Relaxed crystal structures

SrH(OH) (P4/nmm), relaxed in r2SCAN:
{"group": "P4/nmm", "origin": 2, "cell": {"a": 3.792, "c": 6.362}, "sites": [["Sr", "2c", 0.25, 0.25, 0.2626], ["O", "2c", 0.25, 0.25, 0.6528], ["H", "2a", 0.75, 0.25, 0], ["H", "2c", 0.25, 0.25, 0.8054]]}

SrH(OH) (P21/m), relaxed in r2SCAN:
{"group": "P2_1/m", "cell": {"a": 6.477, "b": 3.951, "c": 4.633, "beta": 107.83}, "sites": [["Sr", "2e", 0.2236, 0.25, 0.3368], ["H", "2e", 0.0487, 0.25, 0.7583], ["O", "2e", 0.5686, 0.25, 0.7642], ["H", "2e", 0.575, 0.25, 0.9744]]}

Sr2Zn3As2O2 (I4/mmm), relaxed in r2SCAN:
{"group": "I4/mmm", "cell": {"a": 4.081, "c": 18.977}, "sites": [["Sr", "4e", 0, 0, 0.4153], ["Zn", "2a", 0, 0, 0], ["Zn", "4d", 0, 0.5, 0.25], ["As", "4e", 0, 0, 0.1693], ["O", "4c", 0, 0.5, 0]]}

Sr2ZrTiO6 (Fm-3m), relaxed in r2SCAN:
{"group": "Fm-3m", "cell": {"a": 8.049}, "sites": [["Sr", "8c", 0.25, 0.25, 0.25], ["Ti", "4a", 0, 0, 0], ["Zr", "4b", 0.5, 0.5, 0.5], ["O", "24e", 0.2426, 0, 0]]}

LiSrRhF6 (P312), relaxed in r2SCAN:
{"group": "P312", "cell": {"a": 5.211, "c": 5.289}, "sites": [["Li", "1a", 0, 0, 0], ["Sr", "1d", "1/3", "2/3", 0.5], ["Rh", "1e", "2/3", "1/3", 0], ["F", "6l", 0.3407, 0.03, 0.7901]]}
